Relaxed structures: Ti5Al2N3

In Ti5Al2N3, one Ti atom in 20 (site 2 of 3) was replaced by Zr or Hf. All runs used one cell of 40 atoms, in which the atoms and the lattice relaxed.

Ti5Al2N3 (R-3m), relaxed in HSE06:
{"group": "R-3m", "cell": {"a": 2.963, "c": 47.975}, "sites": [["Al", "6c", 0, 0, 0.0959], ["N", "3b", 0, 0, 0.5], ["N", "6c", 0, 0, 0.3591], ["Ti", "3a", 0, 0, 0], ["Ti", "6c", 0, 0, 0.1908], ["Ti", "6c", 0, 0, 0.2837]]}

Ti5Al2N3 (R-3m), relaxed in HSE12:
{"group": "R-3m", "cell": {"a": 2.956, "c": 47.891}, "sites": [["Al", "6c", 0, 0, 0.0959], ["N", "3b", 0, 0, 0.5], ["N", "6c", 0, 0, 0.359], ["Ti", "3a", 0, 0, 0], ["Ti", "6c", 0, 0, 0.1908], ["Ti", "6c", 0, 0, 0.2836]]}

Zr substituting for Ti (site 2 of 3) in Ti5Al2N3 (R-3m), 1 in 20, relaxed in r2SCAN:
{"group": "R3m", "cell": {"a": 5.985, "c": 48.389}, "sites": [["Al", "3a", 0, 0, 0.4045], ["Al", "3a", 0, 0, 0.5959], ["Al", "9b", 0.0114, 0.5057, 0.5946], ["Al", "9b", 0.1671, 0.3343, 0.7379], ["N", "3a", 0, 0, 0.0005], ["N", "3a", 0, 0, 0.1408], ["N", "3a", 0, 0, 0.8587], ["N", "9b", 0.0009, 0.5004, 0.8588], ["N", "9b", 0.1667, 0.3335, 0.4741], ["N", "9b", 0.17, 0.34, 0.3347], ["Ti", "3a", 0, 0, 0.2161], ["Ti", "3a", 0, 0, 0.4996], ["Ti", "3a", 0, 0, 0.6917], ["Ti", "3a", 0, 0, 0.7838], ["Ti", "9b", 0, 0.5, 0.7839], ["Ti", "9b", 0.0006, 0.5003, 0.2155], ["Ti", "9b", 0.0013, 0.5006, 0.6915], ["Ti", "9b", 0.1669, 0.3337, 0.643], ["Ti", "9b", 0.1669, 0.3338, 0.8331], ["Zr", "3a", 0, 0, 0.3074]]}

Zr substituting for Ti (site 2 of 3) in Ti5Al2N3 (R-3m), 1 in 20, relaxed in PBEsol:
{"group": "R3m", "cell": {"a": 5.962, "c": 48.01}, "sites": [["Al", "3a", 0, 0, 0.4041], ["Al", "3a", 0, 0, 0.5955], ["Al", "9b", 0.001, 0.5005, 0.5954], ["Al", "9b", 0.1721, 0.3441, 0.7388], ["N", "3a", 0, 0, 0.1412], ["N", "3a", 0, 0, 0.8594], ["N", "3a", 0, 0, 0.9995], ["N", "9b", 0.0001, 0.5001, 0.8594], ["N", "9b", 0.0066, 0.5033, 0.9987], ["N", "9b", 0.1671, 0.3342, 0.4744], ["Ti", "3a", 0, 0, 0.2158], ["Ti", "3a", 0, 0, 0.3083], ["Ti", "3a", 0, 0, 0.5003], ["Ti", "3a", 0, 0, 0.7843], ["Ti", "9b", 0, 0.5, 0.2157], ["Ti", "9b", 0.0001, 0.5, 0.6902], ["Ti", "9b", 0.0005, 0.5003, 0.5002], ["Ti", "9b", 0.1669, 0.3338, 0.1182], ["Ti", "9b", 0.1673, 0.3346, 0.642], ["Zr", "3a", 0, 0, 0.6925]]}

Zr substituting for Ti (site 2 of 3) in Ti5Al2N3 (R-3m), 1 in 20, relaxed in r2SCAN+rVV10:
{"group": "R3m", "cell": {"a": 5.973, "c": 48.313}, "sites": [["Al", "3a", 0, 0, 0.0959], ["Al", "3a", 0, 0, 0.9044], ["Al", "9b", 0.0113, 0.5056, 0.0946], ["Al", "9b", 0.1672, 0.3343, 0.2379], ["N", "3a", 0, 0, 0.3587], ["N", "3a", 0, 0, 0.5005], ["N", "3a", 0, 0, 0.6408], ["N", "9b", 0.0009, 0.5004, 0.3588], ["N", "9b", 0.1667, 0.3335, 0.9741], ["N", "9b", 0.17, 0.34, 0.8347], ["Ti", "3a", 0, 0, 0.1918], ["Ti", "3a", 0, 0, 0.2838], ["Ti", "3a", 0, 0, 0.7162], ["Ti", "3a", 0, 0, 0.9996], ["Ti", "9b", 0.0006, 0.5003, 0.7155], ["Ti", "9b", 0.0012, 0.5006, 0.1915], ["Ti", "9b", 0.1667, 0.3333, 0.6172], ["Ti", "9b", 0.1668, 0.3337, 0.143], ["Ti", "9b", 0.1669, 0.3338, 0.3331], ["Zr", "3a", 0, 0, 0.8073]]}

Zr substituting for Ti (site 2 of 3) in Ti5Al2N3 (R-3m), 1 in 20, relaxed in HSE06:
{"group": "R3m", "cell": {"a": 5.954, "c": 48.186}, "sites": [["Al", "3a", 0, 0, 0.0959], ["Al", "3a", 0, 0, 0.9045], ["Al", "9b", 0.0108, 0.5054, 0.0946], ["Al", "9b", 0.1673, 0.3345, 0.2379], ["N", "3a", 0, 0, 0.3587], ["N", "3a", 0, 0, 0.5004], ["N", "3a", 0, 0, 0.6407], ["N", "9b", 0.001, 0.5005, 0.3588], ["N", "9b", 0.1668, 0.3336, 0.9741], ["N", "9b", 0.1702, 0.3403, 0.8347], ["Ti", "3a", 0, 0, 0.1917], ["Ti", "3a", 0, 0, 0.2838], ["Ti", "3a", 0, 0, 0.7161], ["Ti", "3a", 0, 0, 0.9994], ["Ti", "9b", 0, 0.5, 0.8098], ["Ti", "9b", 0.0007, 0.5003, 0.7155], ["Ti", "9b", 0.0013, 0.5007, 0.1914], ["Ti", "9b", 0.1667, 0.3334, 0.6172], ["Ti", "9b", 0.1668, 0.3336, 0.3332], ["Zr", "3a", 0, 0, 0.8074]]}

Hf substituting for Ti (site 2 of 3) in Ti5Al2N3 (R-3m), 1 in 20, relaxed in r2SCAN:
{"group": "R3m", "cell": {"a": 5.978, "c": 48.349}, "sites": [["Al", "3a", 0, 0, 0.4044], ["Al", "3a", 0, 0, 0.5959], ["Al", "9b", 0.009, 0.5045, 0.5949], ["Al", "9b", 0.1668, 0.3337, 0.7378], ["Hf", "3a", 0, 0, 0.3077], ["N", "3a", 0, 0, 0.0004], ["N", "3a", 0, 0, 0.1408], ["N", "3a", 0, 0, 0.8588], ["N", "9b", 0.0007, 0.5003, 0.8589], ["N", "9b", 0.1667, 0.3334, 0.4741], ["N", "9b", 0.1687, 0.3373, 0.3343], ["Ti", "3a", 0, 0, 0.2162], ["Ti", "3a", 0, 0, 0.4997], ["Ti", "3a", 0, 0, 0.6914], ["Ti", "3a", 0, 0, 0.7838], ["Ti", "9b", 0.0005, 0.5003, 0.2157], ["Ti", "9b", 0.0016, 0.5008, 0.6914], ["Ti", "9b", 0.1667, 0.3333, 0.1172], ["Ti", "9b", 0.1669, 0.3337, 0.8332], ["Ti", "9b", 0.1671, 0.3342, 0.6428]]}

Hf substituting for Ti (site 2 of 3) in Ti5Al2N3 (R-3m), 1 in 20, relaxed in PBEsol:
{"group": "R3m", "cell": {"a": 5.957, "c": 47.977}, "sites": [["Al", "3a", 0, 0, 0.4045], ["Al", "3a", 0, 0, 0.5959], ["Al", "9b", 0.0089, 0.5045, 0.5948], ["Al", "9b", 0.1669, 0.3338, 0.7379], ["Hf", "3a", 0, 0, 0.3077], ["N", "3a", 0, 0, 0.0004], ["N", "3a", 0, 0, 0.1407], ["N", "3a", 0, 0, 0.8589], ["N", "9b", 0.0007, 0.5004, 0.859], ["N", "9b", 0.1667, 0.3334, 0.474], ["N", "9b", 0.1688, 0.3376, 0.3343], ["Ti", "3a", 0, 0, 0.2158], ["Ti", "3a", 0, 0, 0.4997], ["Ti", "3a", 0, 0, 0.6914], ["Ti", "3a", 0, 0, 0.7842], ["Ti", "9b", 0.0005, 0.5003, 0.2153], ["Ti", "9b", 0.0016, 0.5008, 0.6913], ["Ti", "9b", 0.1667, 0.3333, 0.1175], ["Ti", "9b", 0.1669, 0.3337, 0.8332], ["Ti", "9b", 0.1669, 0.3339, 0.643]]}

Hf substituting for Ti (site 2 of 3) in Ti5Al2N3 (R-3m), 1 in 20, relaxed in r2SCAN+rVV10:
{"group": "R3m", "cell": {"a": 5.967, "c": 48.272}, "sites": [["Al", "3a", 0, 0, 0.4041], ["Al", "3a", 0, 0, 0.5956], ["Al", "9b", 0.0004, 0.5002, 0.5955], ["Al", "9b", 0.1711, 0.3423, 0.7384], ["Hf", "3a", 0, 0, 0.6924], ["N", "3a", 0, 0, 0.1412], ["N", "3a", 0, 0, 0.8592], ["N", "3a", 0, 0, 0.9996], ["N", "9b", 0, 0.5, 0.8592], ["N", "9b", 0.004, 0.502, 0.999], ["N", "9b", 0.167, 0.334, 0.4745], ["Ti", "3a", 0, 0, 0.2162], ["Ti", "3a", 0, 0, 0.3085], ["Ti", "3a", 0, 0, 0.5003], ["Ti", "3a", 0, 0, 0.7837], ["Ti", "9b", 0, 0.5, 0.2162], ["Ti", "9b", 0.0004, 0.5002, 0.5001], ["Ti", "9b", 0.0008, 0.5004, 0.6905], ["Ti", "9b", 0.1669, 0.3338, 0.1176], ["Ti", "9b", 0.1675, 0.3349, 0.6419]]}

Hf substituting for Ti (site 2 of 3) in Ti5Al2N3 (R-3m), 1 in 20, relaxed in HSE06:
{"group": "R3m", "cell": {"a": 5.95, "c": 48.158}, "sites": [["Al", "3a", 0, 0, 0.0959], ["Al", "3a", 0, 0, 0.9044], ["Al", "9b", 0.0093, 0.5046, 0.0947], ["Al", "9b", 0.167, 0.334, 0.2379], ["Hf", "3a", 0, 0, 0.8076], ["N", "3a", 0, 0, 0.3587], ["N", "3a", 0, 0, 0.5004], ["N", "3a", 0, 0, 0.6408], ["N", "9b", 0.0009, 0.5004, 0.3588], ["N", "9b", 0.1668, 0.3335, 0.9741], ["N", "9b", 0.1691, 0.3381, 0.8344], ["Ti", "3a", 0, 0, 0.1915], ["Ti", "3a", 0, 0, 0.2838], ["Ti", "3a", 0, 0, 0.7162], ["Ti", "3a", 0, 0, 0.9996], ["Ti", "9b", 0.0007, 0.5003, 0.7156], ["Ti", "9b", 0.0017, 0.5009, 0.1914], ["Ti", "9b", 0.1667, 0.3334, 0.6172], ["Ti", "9b", 0.1668, 0.3336, 0.3332], ["Ti", "9b", 0.1669, 0.3338, 0.143]]}

Hf substituting for Ti (site 2 of 3) in Ti5Al2N3 (R-3m), 1 in 20, relaxed in HSE12:
{"group": "R3m", "cell": {"a": 5.935, "c": 48.094}, "sites": [["Al", "3a", 0, 0, 0.0956], ["Al", "3a", 0, 0, 0.9041], ["Al", "9b", 0.0009, 0.5004, 0.0955], ["Al", "9b", 0.1714, 0.3427, 0.2386], ["Hf", "3a", 0, 0, 0.1924], ["N", "3a", 0, 0, 0.3591], ["N", "3a", 0, 0, 0.4996], ["N", "3a", 0, 0, 0.6414], ["N", "9b", 0.0005, 0.5002, 0.3591], ["N", "9b", 0.005, 0.5025, 0.4989], ["N", "9b", 0.1672, 0.3344, 0.9745], ["Ti", "3a", 0, 0, 0.0005], ["Ti", "3a", 0, 0, 0.2837], ["Ti", "3a", 0, 0, 0.7163], ["Ti", "3a", 0, 0, 0.8085], ["Ti", "9b", 0.0002, 0.5001, 0.7162], ["Ti", "9b", 0.0003, 0.5001, 0.0001], ["Ti", "9b", 0.0004, 0.5002, 0.1904], ["Ti", "9b", 0.1671, 0.3341, 0.6176], ["Ti", "9b", 0.1676, 0.3351, 0.1419]]}
